Relaxed surfaces of SrPdCu (Imma)

Miller indices refer to the conventional cell with roughly a = 5.4 Å, b = 5.8 Å, c = 7.8 Å. A slab's termination, or an adsorbate's site, needn't be the most stable one. Unless it was free, the lattice is the bulk crystal's, which may come from another functional.

A (121) slab (20 Cu, 20 Pd and 20 Sr atoms), relaxed in r2SCAN+rVV10:
60
Lattice="9.2189 0 0 3.0647 10.4501 0 0 0 27.2731" pbc="T T F"
Sr 7.846 1.114 7.678
Cu 10.221 8.556 8.051
Sr 5.246 7.026 8.175
Sr 4.068 1.589 8.398
Sr 8.688 5.861 8.703
Pd 6.139 3.945 9.01
Pd 7.828 9.065 8.961
Pd 1.099 1.264 9.116
Cu 1.781 3.79 9.136
Pd 2.405 6.587 9.064
Cu 3.188 9.19 9.083
Cu 3.902 4.57 10.121
Cu 5.494 9.703 10.091
Sr 8.316 2.943 10.827
Sr 9.948 8.522 10.89
Cu 6.166 5.257 11.214
Pd 6.901 7.767 11.184
Cu 4.574 0.025 11.274
Pd 5.317 2.57 11.274
Pd 10.688 5.229 11.272
Pd 0.021 0.029 11.359
Sr 3.854 7.35 11.522
Sr 2.304 2.139 11.609
Cu 8.397 5.865 12.364
Cu 6.844 0.676 12.518
Sr 3.731 4.446 13.369
Sr 5.282 9.671 13.367
Pd 9.878 3.94 13.637
Cu 10.635 6.547 13.59
Pd 6.049 6.556 13.602
Pd 11.41 9.165 13.637
Pd 4.487 1.324 13.671
Cu 9.121 1.333 13.683
Sr 6.805 3.434 13.904
Sr 8.32 8.659 13.906
Cu 3.693 7.204 14.755
Cu 2.14 2.015 14.909
Sr 8.233 5.741 15.664
Sr 6.682 0.53 15.751
Pd 10.516 7.851 15.914
Pd 9.068 2.65 16.001
Pd 5.219 5.31 15.999
Cu 5.963 7.855 15.999
Pd 3.636 0.113 16.089
Cu 4.371 2.623 16.06
Sr 2.22 4.937 16.446
Sr 3.653 9.808 16.383
Cu 6.634 3.309 17.152
Cu 8.108 8.627 17.182
Cu 8.756 4.09 18.137
Pd 8.132 1.293 18.209
Pd 9.437 6.616 18.157
Cu 10.413 9.14 18.19
Pd 4.397 3.935 18.263
Pd 5.774 9.265 18.313
Sr 1.848 2.019 18.57
Sr 6.469 6.291 18.875
Sr 5.29 0.854 19.098
Cu 3.38 9.774 19.222
Sr 2.69 6.766 19.595

A (211) slab (20 Cu, 20 Pd and 20 Sr atoms), relaxed in r2SCAN+rVV10:
60
Lattice="9.5356 0 0 2.7791 10.5297 0 0 0 26.792" pbc="T T F"
Pd 7.844 1.968 8.035
Sr 2.902 0.491 8.166
Sr 4.358 5.64 8.198
Sr 8.071 4.815 8.449
Sr 9.363 9.832 8.475
Cu 0.698 2.636 9.029
Cu 5.495 2.583 8.97
Cu 6.726 7.919 9.039
Pd 1.461 5.29 9.091
Cu 2.204 7.851 9.095
Pd 12.297 10.528 9.05
Pd 3.116 3.226 9.948
Pd 4.482 8.565 10.03
Sr 9.255 7.079 10.807
Sr 7.827 1.822 10.856
Cu 5.496 3.974 11.038
Pd 6.143 6.476 11.046
Pd 4.746 1.239 11.06
Cu 6.897 9.264 11.063
Cu 10.199 3.951 11.172
Cu 11.577 9.214 11.182
Sr 1.633 0.819 11.381
Sr 3.057 6.071 11.412
Pd 7.84 4.606 12.234
Pd 9.219 9.861 12.233
Sr 3.191 3.116 13.075
Sr 4.58 8.405 13.113
Cu 4.072 0.005 13.397
Pd 9.536 2.628 13.396
Cu 5.464 5.251 13.394
Cu 10.233 5.266 13.382
Pd 10.925 7.893 13.396
Cu 11.618 10.519 13.41
Sr 6.345 2.139 13.717
Sr 7.734 7.38 13.679
Pd 1.695 0.649 14.558
Pd 3.096 5.925 14.559
Sr 7.903 4.437 15.411
Sr 9.257 9.714 15.38
Cu 8.873 1.304 15.62
Cu 10.273 6.572 15.61
Pd 4.79 4.016 15.732
Cu 5.418 6.522 15.729
Pd 6.172 9.309 15.746
Cu 4.039 1.282 15.753
Sr 1.708 3.434 15.936
Sr 3.06 8.707 15.985
Pd 6.42 2.03 16.844
Pd 7.833 7.22 16.762
Pd 9.553 5.257 17.742
Cu 10.111 7.934 17.697
Pd 10.854 10.495 17.701
Cu 8.838 2.619 17.763
Cu 4.04 2.673 17.822
Cu 5.589 7.866 17.753
Sr 1.464 0.44 18.343
Sr 2.952 5.954 18.317
Sr 6.634 4.765 18.626
Sr 7.956 10.145 18.594
Pd 1.692 3.287 18.757

A (101) slab (16 Cu, 16 Pd and 16 Sr atoms), relaxed in r2SCAN+rVV10:
48
Lattice="5.4451 0 0 -0.4709 9.6879 0 0 0 32.7467" pbc="T T F"
Sr 2.204 9.681 7.97
Cu -0.029 1.646 8.116
Sr 5.188 4.822 8.051
Cu 1.289 2.492 9.92
Pd 3.898 2.459 9.928
Pd 2.473 4.865 9.942
Pd 0.976 7.233 9.918
Cu 3.708 7.238 9.914
Pd 4.924 9.574 9.892
Sr 2.193 9.65 11.422
Sr 5.163 4.83 11.463
Cu 2.516 3.206 12.078
Cu 4.996 8.04 12.066
Sr 5.308 1.575 12.54
Sr 2.35 6.433 12.579
Pd 2.54 1.552 14.209
Pd 1.061 3.977 14.219
Cu 3.786 3.98 14.217
Pd 5.028 6.395 14.214
Cu 0.834 8.821 14.206
Pd 3.545 8.82 14.206
Sr 5.215 1.525 15.825
Sr 2.256 6.362 15.846
Cu 5.053 4.748 16.383
Cu 2.098 9.595 16.363
Sr 2.407 3.13 16.922
Sr 4.895 7.98 16.9
Pd 1.116 0.677 18.528
Cu 3.836 0.675 18.529
Pd 5.082 3.103 18.537
Cu 0.872 5.521 18.541
Pd 3.606 5.522 18.541
Pd 2.124 7.948 18.533
Sr 2.315 3.079 20.207
Sr 4.801 7.91 20.167
Cu 5.106 1.449 20.668
Cu 2.155 6.303 20.681
Sr 4.958 4.693 21.325
Sr 1.988 9.512 21.284
Cu 0.888 2.162 22.827
Pd 3.724 2.195 22.819
Pd 0.73 7.109 22.829
Cu 3.443 7.104 22.833
Pd 4.679 9.478 22.805
Pd 2.227 4.768 22.855
Cu 2.206 3.009 24.631
Sr 1.963 9.521 24.695
Sr 4.947 4.662 24.777

A (011) slab (12 Cu, 12 Pd and 12 Sr atoms), relaxed in r2SCAN+rVV10:
36
Lattice="5.2602 0 0 0 9.5356 0 0 0 29.0825" pbc="T T F"
Pd 0 0.05 8.042
Sr 2.63 7.945 7.983
Sr 0 3.029 8.064
Cu 1.359 0.712 10.045
Cu 3.902 0.712 10.045
Pd 2.63 3.123 10.004
Cu 1.311 5.42 10.017
Cu 3.949 5.42 10.017
Pd 0 7.758 9.989
Sr 0 3.005 11.626
Sr 2.63 7.756 11.587
Pd 2.63 1.395 12.284
Pd 0 6.16 12.287
Sr 2.63 4.561 12.837
Sr 0 9.31 12.826
Cu 1.315 2.085 14.54
Cu 3.945 2.085 14.54
Pd 0 4.468 14.541
Cu 1.315 6.852 14.543
Cu 3.945 6.852 14.543
Pd 2.63 9.236 14.541
Sr 2.63 4.375 16.246
Sr 0 9.162 16.256
Pd 0 2.777 16.796
Pd 2.63 7.541 16.798
Sr 2.63 1.18 17.496
Sr 0 5.931 17.457
Cu 1.359 8.225 19.037
Cu 3.902 8.225 19.037
Pd 0 1.178 19.094
Cu 1.311 3.516 19.065
Cu 3.949 3.516 19.065
Pd 2.63 5.814 19.079
Sr 0 5.907 21.018
Pd 0 8.886 21.041
Sr 2.63 0.992 21.099

A (123) slab (24 Cu, 24 Pd and 24 Sr atoms), relaxed in r2SCAN+rVV10 with the first 26 atoms held:
72
Lattice="10.8903 0 0 2.1234 11.7636 0 0 0 26.1144" pbc="T T F"
Cu 5.055 8.005 11.271
Cu 10.5 8.005 11.271
Sr 2.673 1.185 11.505
Sr 8.119 1.185 11.505
Pd 2.541 4.246 12.164
Pd 7.986 4.246 12.164
Pd 3.602 10.127 12.164
Cu 6.325 10.127 12.164
Pd 9.048 10.127 12.164
Cu 11.77 10.127 12.164
Sr 2.408 7.306 12.824
Sr 7.853 7.306 12.824
Cu 5.472 0.487 13.057
Cu 10.917 0.487 13.057
Sr 5.214 5.431 13.291
Sr 10.659 5.431 13.291
Cu 1.297 2.609 13.95
Pd 4.02 2.609 13.95
Cu 6.742 2.609 13.95
Pd 9.465 2.609 13.95
Pd 5.081 8.491 13.95
Pd 10.527 8.491 13.95
Sr 4.949 11.552 14.609
Sr 10.394 11.552 14.609
Cu 2.568 4.732 14.843
Cu 8.013 4.732 14.843
Sr 5.25 4.625 7.783
Sr 10.694 4.619 7.767
Cu 2.172 11.759 7.977
Sr 5.081 10.829 8.611
Sr 10.243 10.779 8.73
Cu 6.672 1.813 8.834
Cu 1.339 1.867 8.755
Pd 4.006 1.889 8.823
Pd 9.374 1.861 8.754
Pd 4.962 7.501 8.827
Pd 10.409 7.492 8.832
Sr 2.268 8.518 9.304
Sr 7.699 8.328 9.393
Cu 7.955 3.833 9.564
Cu 2.525 3.857 9.568
Pd 6.46 5.819 10.429
Cu 9.245 5.817 10.425
Cu 3.773 5.851 10.413
Pd 11.932 5.855 10.417
Pd 2.115 11.692 10.448
Pd 7.58 11.72 10.391
Sr 5.302 3.102 11.095
Sr 10.753 3.085 11.051
Sr 2.321 9.635 15.019
Sr 7.76 9.652 15.064
Pd 5.507 1.045 15.666
Pd 10.933 1.017 15.723
Cu 3.85 6.886 15.702
Pd 6.58 6.881 15.698
Cu 9.268 6.919 15.689
Pd 12.052 6.918 15.685
Cu 5.097 8.88 16.547
Cu 10.558 8.903 16.551
Sr 10.813 4.409 16.721
Sr 5.354 4.219 16.811
Pd 2.66 5.236 17.287
Pd 8.103 5.244 17.283
Pd 3.616 10.848 17.292
Cu 11.84 10.924 17.28
Sr 8.269 1.958 17.384
Cu 6.283 10.87 17.359
Pd 9.138 10.875 17.36
Sr 2.541 1.908 17.504
Cu 5.451 0.978 18.138
Sr 2.372 8.112 18.332
Sr 7.818 8.118 18.347

A (213) slab (36 Cu, 36 Pd and 36 Sr atoms), relaxed in r2SCAN+rVV10:
108
Lattice="5.4451 0 0 -1.3055 24.0941 0 0 0 31.0934" pbc="T T F"
Sr -0.887 19.421 7.672
Sr 2.446 6.96 7.795
Sr 1.997 16.174 7.855
Pd 5.41 0.099 8.117
Sr -0.075 3.369 8.206
Cu 0.844 9.728 8.839
Pd 0.172 22.022 8.844
Cu 2.909 22.021 8.793
Pd 3.509 9.765 8.864
Cu 2.637 4 8.985
Sr -0.657 12.682 8.994
Sr 2.711 0.78 9.097
Cu -0.705 15.995 9.053
Pd 1.742 19.814 9.43
Pd -0.379 7.556 9.53
Pd 3.197 17.628 10.183
Cu 0.484 17.735 10.152
Pd 1.083 5.402 10.369
Cu 3.856 5.456 10.387
Cu 2.068 11.24 10.416
Cu -1.271 23.526 10.512
Sr -1.088 20.288 11.012
Sr 2.268 8.077 11.064
Pd 4.468 14.783 11.175
Pd 2.484 2.953 11.278
Sr 4.874 9.974 11.467
Sr 1.527 22.158 11.491
Sr 1.759 15.405 11.815
Pd 0.565 12.664 12.034
Cu 3.329 12.654 12.029
Cu 1.694 18.893 12.049
Cu 1.315 0.767 12.183
Pd 3.964 0.757 12.191
Cu 5.064 6.774 12.17
Sr 5.2 3.437 12.326
Pd 2.106 10.501 13.018
Sr 4.443 17.357 12.994
Pd 4.199 22.646 13.042
Sr 2.395 5.363 13.22
Cu 4.636 14.293 13.751
Pd 0.225 20.314 13.802
Cu 2.963 20.32 13.799
Cu 2.563 2.285 13.909
Cu 0.884 8.23 13.876
Pd 3.593 8.23 13.885
Sr 4.784 11.129 14.499
Pd 1.699 17.988 14.536
Sr 1.42 23.207 14.561
Pd 5.081 5.938 14.708
Sr 1.972 13.148 14.739
Sr 5.355 1.059 14.969
Cu 0.461 15.811 15.448
Cu 2.15 9.781 15.547
Pd 3.19 15.812 15.461
Cu 4.22 21.828 15.547
Pd 1.111 3.751 15.632
Cu 3.839 3.752 15.645
Sr 4.391 18.503 16.124
Sr 2.329 6.414 16.354
Pd 4.665 13.624 16.385
Sr 1.575 20.449 16.533
Pd 2.601 1.575 16.558
Sr 4.962 8.434 16.594
Pd 0.708 11.332 17.209
Cu 3.416 11.333 17.217
Cu 1.737 17.277 17.184
Cu 5.109 5.269 17.342
Cu 0.032 23.336 17.295
Pd 2.77 23.342 17.291
Sr 1.906 14.199 17.874
Sr 5.303 2.206 18.099
Pd 2.195 9.062 18.075
Pd 4.241 21.011 18.051
Sr 4.546 16.126 18.767
Cu 4.681 12.789 18.924
Pd 0.336 18.805 18.903
Cu 2.986 18.795 18.91
Cu 2.606 0.669 19.045
Cu 0.972 6.908 19.064
Pd 3.736 6.898 19.06
Sr 2.541 4.157 19.278
Sr 4.872 9.588 19.627
Sr 1.468 21.498 19.603
Pd 1.816 16.61 19.815
Pd -0.167 4.78 19.918
Sr 2.033 11.486 20.03
Sr 4.083 23.369 20.081
Cu 4.266 20.13 20.581
Cu 2.233 8.322 20.678
Cu 0.444 14.106 20.707
Pd 3.217 14.16 20.724
Cu 3.816 1.827 20.941
Pd 1.104 1.934 20.911
Pd 4.679 12.007 21.564
Pd 1.253 23.843 21.664
Cu 5.006 3.567 22.04
Sr 1.59 18.782 21.996
Sr 4.957 6.88 22.1
Cu 1.664 15.562 22.108
Pd 0.792 9.797 22.229
Pd 2.823 21.634 22.249
Cu 3.456 9.835 22.254
Cu 0.086 21.636 22.3
Sr 4.375 16.193 22.887
Pd 4.335 19.464 22.977
Sr 2.304 3.389 23.239
Sr 1.855 12.603 23.299
Sr 5.187 0.142 23.422

A (013) slab (20 Cu, 20 Pd and 20 Sr atoms), relaxed in r2SCAN+rVV10:
60
Lattice="9.6993 0 0 -2.8527 10.1262 0 0 0 27.046" pbc="T T F"
Pd 2.653 0.719 8.029
Sr -0.071 7.922 8.116
Sr 7.191 1.978 8.22
Sr 5.87 7.188 8.298
Sr 1.075 3.168 8.495
Pd 0.074 0.024 8.991
Pd 8.223 5.078 9.049
Cu 4.147 2.544 9.051
Cu 3.508 5.16 9.113
Cu 2.851 7.605 9.124
Cu 2.034 10.091 9.052
Pd 4.426 9.469 10.041
Pd 5.809 4.353 10.067
Sr 2.313 0.56 10.849
Sr 0.868 5.777 10.847
Cu 8.853 1.188 11.128
Cu 8.161 3.597 11.143
Pd 3.238 3.663 11.226
Cu 7.4 6.262 11.176
Cu 6.719 8.678 11.165
Pd 1.857 8.697 11.277
Sr 5.645 1.589 11.456
Sr 4.23 6.654 11.523
Pd 0.802 2.967 12.311
Pd -0.624 8.008 12.395
Sr 5.684 4.33 13.255
Sr 4.26 9.402 13.257
Cu 3.151 2.266 13.496
Pd 8.018 2.252 13.502
Cu 2.446 4.788 13.523
Pd 6.573 7.323 13.544
Cu 1.019 9.851 13.523
Cu 1.741 7.31 13.55
Sr 0.631 0.174 13.789
Sr -0.793 5.246 13.791
Pd 5.516 1.568 14.651
Pd 4.089 6.608 14.735
Sr 0.661 2.921 15.523
Sr -0.753 7.986 15.59
Pd 3.034 0.879 15.769
Pd 1.653 5.913 15.82
Cu 7.872 0.898 15.881
Cu 7.191 3.314 15.87
Cu 6.429 5.978 15.903
Cu 5.738 8.387 15.918
Sr 4.023 3.799 16.199
Sr 2.579 9.015 16.197
Pd 0.465 0.107 17.005
Pd -0.917 5.223 16.979
Cu 2.04 1.97 17.922
Cu 1.384 4.416 17.933
Pd 6.367 4.497 17.997
Cu 0.744 7.032 17.995
Cu 0.005 9.611 17.994
Pd 4.818 9.551 18.055
Sr 3.816 6.408 18.551
Sr 8.721 2.387 18.748
Sr 7.4 7.598 18.826
Sr 4.963 1.653 18.93
Pd 2.238 8.856 19.017

A (103) slab (20 Cu, 20 Pd and 20 Sr atoms), relaxed in r2SCAN+rVV10:
60
Lattice="9.2189 0 0 3.4943 10.8002 0 0 0 26.8882" pbc="T T F"
Cu 6.994 2.202 8.067
Sr 2.84 3.555 8.051
Sr 4.461 9.028 8.124
Sr 10.125 10.005 8.537
Sr 8.546 4.8 8.619
Cu 9.232 1.487 8.939
Cu 11.264 6.798 9.007
Pd 4.693 1.445 9.081
Pd 5.616 4.167 9.079
Pd 6.371 6.894 9.137
Pd 7.197 9.62 9.154
Cu 2.247 0.81 9.939
Cu 4.106 6.094 10.048
Sr 8.8 7.603 10.816
Sr 7.072 2.171 10.91
Pd 10.077 2.769 11.065
Pd 10.928 5.352 11.085
Pd 11.825 8.171 11.083
Pd 12.663 10.762 11.067
Cu 6.416 5.384 11.222
Cu 8.164 10.783 11.224
Sr 3.91 3.214 11.394
Sr 5.62 8.611 11.445
Cu 8.625 4.674 12.259
Cu 10.369 10.063 12.275
Sr 2.27 0.769 13.086
Sr 4.025 6.14 13.158
Pd 5.376 1.243 13.444
Cu 1.647 3.934 13.433
Pd 7.123 6.644 13.444
Pd 7.992 9.339 13.435
Pd 6.254 3.948 13.453
Cu 3.38 9.353 13.456
Sr 10.221 7.147 13.73
Sr 8.481 1.718 13.802
Cu 3.876 3.224 14.613
Cu 5.621 8.613 14.629
Sr 8.626 4.676 15.443
Sr 10.336 10.074 15.494
Cu 6.082 2.504 15.664
Cu 7.83 7.903 15.666
Pd 1.582 2.525 15.821
Pd 2.42 5.116 15.805
Pd 3.318 7.935 15.803
Pd 4.169 10.519 15.823
Sr 3.679 0.316 15.978
Sr 5.446 5.684 16.072
Cu 10.14 7.193 16.84
Cu 8.504 1.677 16.949
Pd 7.048 3.667 17.734
Pd 6.059 1.042 17.807
Pd 7.874 6.393 17.751
Pd 8.63 9.12 17.809
Cu 1.519 1 17.949
Cu 2.982 6.489 17.881
Sr 5.699 8.487 18.269
Sr 4.121 3.282 18.351
Cu 3.757 0.285 18.822
Sr 9.784 4.259 18.764
Sr 11.405 9.732 18.837

A (001) slab (16 Cu, 16 Pd and 16 Sr atoms), relaxed in r2SCAN+rVV10:
48
Lattice="5.2602 0 0 0 11.3514 0 0 0 30.7251" pbc="T T F"
Cu 1.33 1.419 8.006
Cu 3.93 1.419 8.006
Sr 2.63 4.249 8.245
Sr 2.63 9.94 8.245
Pd 0 2.917 9.666
Pd 0 11.272 9.666
Pd 0 5.663 9.767
Pd 0 8.527 9.767
Sr 2.63 7.095 10.477
Sr 2.63 1.419 10.578
Cu 1.354 4.256 11.512
Cu 3.906 4.256 11.512
Cu 1.354 9.933 11.512
Cu 3.906 9.933 11.512
Sr 0 1.419 12.488
Sr 0 7.095 12.489
Pd 2.63 2.845 13.466
Pd 2.63 5.678 13.455
Pd 2.63 8.511 13.455
Pd 2.63 11.344 13.466
Sr 0 4.253 14.374
Sr 0 9.937 14.374
Cu 1.318 1.419 15.366
Cu 3.943 1.419 15.366
Cu 1.313 7.095 15.359
Cu 3.948 7.095 15.359
Sr 2.63 4.261 16.352
Sr 2.63 9.928 16.352
Pd 0 0.002 17.271
Pd 0 2.835 17.271
Pd 0 5.668 17.259
Pd 0 8.521 17.259
Sr 2.63 1.419 18.236
Sr 2.63 7.095 18.237
Cu 1.276 4.258 19.213
Cu 3.984 4.258 19.213
Cu 1.276 9.932 19.213
Cu 3.984 9.932 19.213
Sr 0 7.095 20.147
Sr 0 1.419 20.248
Pd 2.63 2.851 20.958
Pd 2.63 11.338 20.958
Pd 2.63 5.597 21.059
Pd 2.63 8.593 21.059
Sr 0 4.264 22.48
Sr 0 9.925 22.48
Cu 1.3 7.095 22.72
Cu 3.96 7.095 22.72

A (121) slab (10 Cu, 10 Pd and 10 Sr atoms), relaxed in r2SCAN+rVV10 with the first 11 atoms held:
30
Lattice="5.4451 0 0 -2.5944 8.8463 0 0 0 26.378" pbc="T T F"
Pd 0 0 11.262
Cu -1.297 4.423 11.262
Pd 1.425 4.423 11.262
Sr 2.772 1.609 11.554
Cu 2.878 6.396 12.449
Sr 0.133 2.338 13.344
Pd 2.904 3.947 13.637
Pd -1.115 8.37 13.637
Cu 1.607 8.37 13.637
Sr 0.231 5.555 13.929
Cu 2.931 1.497 14.824
Cu -0.063 7.437 8.076
Sr 2.753 3.061 8.151
Sr 2.69 6.579 8.814
Pd 3.938 0.509 9.044
Pd -0.083 4.924 8.992
Cu 1.256 0.503 9.072
Cu 0.005 2.498 10.047
Sr 0.08 7.19 10.992
Sr 3.047 6.267 15.688
Cu 1.719 3.455 16.024
Pd 4.335 3.471 16.045
Pd 0.362 7.964 15.963
Sr 0.246 0.743 16.441
Cu 0.385 5.398 17.121
Cu -0.903 7.272 18.095
Pd 1.882 7.307 18.152
Pd 0.486 3.111 18.255
Sr 3.025 1 18.934
Sr 3.13 4.692 18.997

A (301) slab (24 Cu, 24 Pd and 24 Sr atoms), relaxed in r2SCAN+rVV10 with the first 30 atoms held:
72
Lattice="11.3514 0 0 -2.8379 11.7909 0 0 0 25.6553" pbc="T T F"
Sr 4.257 4.654 10.908
Sr 9.933 4.654 10.908
Cu -1.419 9.63 11.118
Cu 4.257 9.63 11.118
Sr 1.419 2.815 11.329
Sr 7.095 2.815 11.329
Pd 0 0 11.973
Pd 2.838 0 11.973
Pd 5.676 0 11.973
Pd 8.514 0 11.973
Cu 1.419 5.895 11.973
Cu 7.095 5.895 11.973
Sr 1.419 8.975 12.617
Sr 7.095 8.975 12.617
Cu 4.257 2.161 12.828
Cu 9.933 2.161 12.828
Sr -1.419 7.137 13.038
Sr 4.257 7.137 13.038
Pd 0 4.321 13.682
Pd 2.838 4.321 13.682
Pd 5.676 4.321 13.682
Pd 8.514 4.321 13.682
Cu -1.419 10.217 13.682
Cu 4.257 10.217 13.682
Sr 1.419 1.506 14.326
Sr 7.095 1.506 14.326
Cu 1.419 6.482 14.537
Cu 7.095 6.482 14.537
Sr 1.419 11.458 14.747
Sr 7.095 11.458 14.747
Sr -1.431 5.965 7.723
Sr 4.272 5.99 7.739
Cu 9.932 1.288 7.983
Sr 7.033 0.487 8.742
Pd 0.017 3.265 8.722
Pd 8.495 3.266 8.721
Sr 1.48 0.484 8.752
Pd 2.861 3.251 8.775
Pd 5.655 3.253 8.775
Cu -1.419 8.932 8.848
Cu 4.26 8.94 8.848
Sr 7.096 9.94 9.108
Sr 1.421 9.766 9.161
Cu 1.424 5.336 9.456
Cu 7.091 5.339 9.462
Cu 4.259 1.506 10.297
Cu 9.935 1.5 10.345
Pd -0.006 7.35 10.286
Pd 2.847 7.353 10.286
Pd 5.688 7.377 10.276
Pd 8.502 7.374 10.276
Cu 4.255 2.821 15.31
Cu 9.93 2.815 15.358
Pd 2.85 8.738 15.379
Pd 5.664 8.735 15.379
Pd 0.006 8.763 15.369
Pd 8.505 8.76 15.369
Cu -1.424 10.776 16.199
Cu 4.26 10.773 16.193
Sr 4.256 6.172 16.547
Sr -1.421 6.346 16.494
Cu 1.419 7.18 16.808
Cu 7.091 7.173 16.807
Pd -0.023 1.071 16.88
Pd 2.821 1.056 16.933
Pd 5.694 1.055 16.934
Pd 8.535 1.069 16.88
Sr 1.358 3.837 16.903
Sr 7.156 3.835 16.913
Cu 4.258 3.034 17.673
Sr 1.431 10.147 17.933
Sr 7.08 10.123 17.916

A (110) slab (16 Cu, 16 Pd and 16 Sr atoms), relaxed in r2SCAN+rVV10 with the first 22 atoms held:
48
Lattice="7.6626 0 0 0 7.7384 0 0 0 30.8322" pbc="T T F"
Cu 5.747 1.641 12.523
Pd 0 3.576 12.523
Cu 1.916 5.51 12.523
Pd 3.831 7.445 12.523
Sr 2.888 2.535 13.487
Sr 6.719 6.404 13.487
Pd 0 1.494 14.452
Cu 5.747 3.429 14.452
Pd 3.831 5.363 14.452
Cu 1.916 7.298 14.452
Sr 4.774 0.453 15.416
Sr 0.943 4.323 15.416
Cu 1.916 1.347 16.381
Pd 3.831 3.282 16.381
Cu 5.747 5.217 16.381
Pd 0 7.151 16.381
Sr 6.719 2.241 17.345
Sr 2.888 6.11 17.345
Pd 3.831 1.201 18.31
Cu 1.916 3.135 18.31
Pd 0 5.07 18.31
Cu 5.747 7.004 18.31
Sr 4.437 0.618 7.842
Sr 1.61 5.519 8.129
Pd 7.499 0.087 8.787
Cu 1.896 1.957 8.844
Pd 3.874 3.8 8.782
Cu 5.717 5.793 8.84
Sr 6.712 2.873 9.53
Pd 3.886 1.788 10.636
Pd 7.615 5.612 10.638
Cu 1.862 3.685 10.653
Cu 5.72 7.637 10.653
Sr 1.171 0.534 11.346
Sr 4.593 4.814 11.403
Sr 0.762 7.7 19.43
Sr 5.002 4.242 19.486
Cu 5.694 1.091 20.179
Pd 0.055 2.988 20.196
Cu 1.889 4.878 20.18
Pd 3.784 6.903 20.194
Sr 2.881 1.903 21.302
Cu 5.727 2.819 21.988
Pd 3.667 4.689 22.045
Cu 1.886 6.722 21.992
Pd 0.042 0.976 22.051
Sr 5.441 6.995 22.703
Sr 0.606 4.158 22.99
